Relaxed crystal structures

Er2CTe (P63/mmc), relaxed in r2SCAN+rVV10:
{"group": "P6_3/mmc", "cell": {"a": 3.782, "c": 13.729}, "sites": [["Er", "4f", "1/3", "2/3", 0.5931], ["C", "2a", 0, 0, 0], ["Te", "2c", "1/3", "2/3", 0.25]]}

Er2CTe (R-3m), relaxed in r2SCAN+rVV10:
{"group": "R-3m", "cell": {"a": 3.781, "c": 20.571}, "sites": [["Er", "6c", 0, 0, 0.271], ["C", "3a", 0, 0, 0], ["Te", "3b", 0, 0, 0.5]]}

Er2CS (R-3m), relaxed in r2SCAN+rVV10:
{"group": "R-3m", "cell": {"a": 3.652, "c": 18.726}, "sites": [["Er", "6c", 0, 0, 0.2631], ["C", "3a", 0, 0, 0], ["S", "3b", 0, 0, 0.5]]}

Hf6PtC4 (Cmcm), relaxed in r2SCAN+rVV10:
{"group": "Cmcm", "cell": {"a": 3.315, "b": 11.027, "c": 17.41}, "sites": [["Hf", "4a", 0, 0, 0], ["Hf", "4c", 0, 0.1523, 0.25], ["Hf", "8f", 0, 0.2757, 0.5785], ["Hf", "8f", 0, 0.459, 0.1511], ["Pt", "4c", 0, 0.836, 0.25], ["C", "8f", 0, 0.0901, 0.1213], ["C", "8f", 0, 0.3611, 0.0395]]}

Hf6PtC4 (C2/m), relaxed in r2SCAN+rVV10:
{"group": "C2/m", "cell": {"a": 5.785, "b": 10.491, "c": 5.764, "beta": 109.85}, "sites": [["Hf", "4i", 0.7266, 0, 0.2746], ["Hf", "8j", 0.2581, 0.1941, 0.2533], ["Pt", "2a", 0, 0, 0], ["C", "4g", 0, 0.3353, 0], ["C", "4h", 0, 0.161, 0.5]]}

Th6PtC4 (Cmcm), relaxed in r2SCAN+rVV10:
{"group": "Cmcm", "cell": {"a": 3.797, "b": 12.481, "c": 19.682}, "sites": [["Th", "4a", 0, 0, 0], ["Th", "4c", 0, 0.1546, 0.25], ["Th", "8f", 0, 0.2767, 0.5791], ["Th", "8f", 0, 0.4528, 0.1541], ["Pt", "4c", 0, 0.8298, 0.25], ["C", "8f", 0, 0.0839, 0.1255], ["C", "8f", 0, 0.3582, 0.04]]}

Th6PtC4 (C2/m), relaxed in r2SCAN+rVV10:
{"group": "C2/m", "cell": {"a": 6.602, "b": 11.757, "c": 6.629, "beta": 111.93}, "sites": [["Th", "4i", 0.7358, 0, 0.2649], ["Th", "8j", 0.2587, 0.1849, 0.2538], ["Pt", "2a", 0, 0, 0], ["C", "4g", 0, 0.3265, 0], ["C", "4h", 0, 0.1644, 0.5]]}

Al4SiC4 (P63mc), relaxed in vdW-DF-cx:
{"group": "P6_3mc", "cell": {"a": 3.284, "c": 21.784}, "sites": [["Al", "2a", 0, 0, 0], ["Al", "2b", "1/3", "2/3", 0.0852], ["Al", "2b", "1/3", "2/3", 0.3036], ["Al", "2b", "1/3", "2/3", 0.8957], ["Si", "2a", 0, 0, 0.1862], ["C", "2a", 0, 0, 0.1003], ["C", "2a", 0, 0, 0.349], ["C", "2b", "1/3", "2/3", 0.2133], ["C", "2b", "1/3", "2/3", 0.9838]]}
